Computed properties of Pd6PbSb (C2/m)

Pd6PbSb was modelled from Pd6InSb (P4/mmm; itself a constructed crystal) by replacing In by Pb, then rearranging the Pb and Sb atoms into a pattern of space group C2/m.

r2SCAN: meta-GGA DFT (VASP), gave the structure
PBEsol: plane-wave DFT (VASP), relaxed for itself
MACE-MPA-0: machine-learned potential, relaxed for itself

Computing times, on virtual CPUs of a shared Intel Xeon server
Method | k-points | One run
r2SCAN (VASP) | 5×5×4 | 3.3 min on 16 CPUs
PBEsol (VASP) | 5×5×4 | 3.1 min on 8 CPUs
MACE-MPA-0 | n/a | under 1 s on 1 CPU
One run is the wall time to compute the 24-atom cell from scratch, at fixed geometry with those k-points, plus any analysis of its bands, orbitals and charges, which differs between methods.

The density of states is a broadened average over interpolated bands, and can be 20% or more from the value at the Fermi level itself.

Property | Method and value
Formation energy (eV/atom) | r2SCAN gives −0.342, PBEsol gives −0.349, MACE-MPA-0 gives −0.342
Volume per atom (Å³) | r2SCAN gives 16.62, PBEsol gives 16.15, MACE-MPA-0 gives 17.23
Bulk modulus (GPa) | MACE-MPA-0 gives 137
Density of states within 0.4 eV of E_F (states/eV per atom) | r2SCAN gives 0.43, PBEsol gives 0.44

It has no band gap in r2SCAN, and the states at the Fermi level are mainly Pd d.

At 0 K, MACE-MPA-0 finds no imaginary vibration at the zone centre.

The crystal is monoclinic, C2/m (No. 12), with a = 11.453 Å, b = 8.102 Å, c = 9.060 Å, β = 108.4°. Its sites are Pd 8j (0.0828, 0.257, 0.333), 4e (1/4, 1/4, 0), 4i (0.2511, 0, 0.503), 4i (0.0860, 0, 0.833), 4i (0.4165, 0, 0.167), 8j (0.3329, 0.248, 0.334), 4g (0, 0.258, 0); Pb 4i (0.1635, 0, 0.167), 2c (0, 0, 1/2); Sb 2d (0, 1/2, 1/2), 4i (0.6691, 0, 0.166).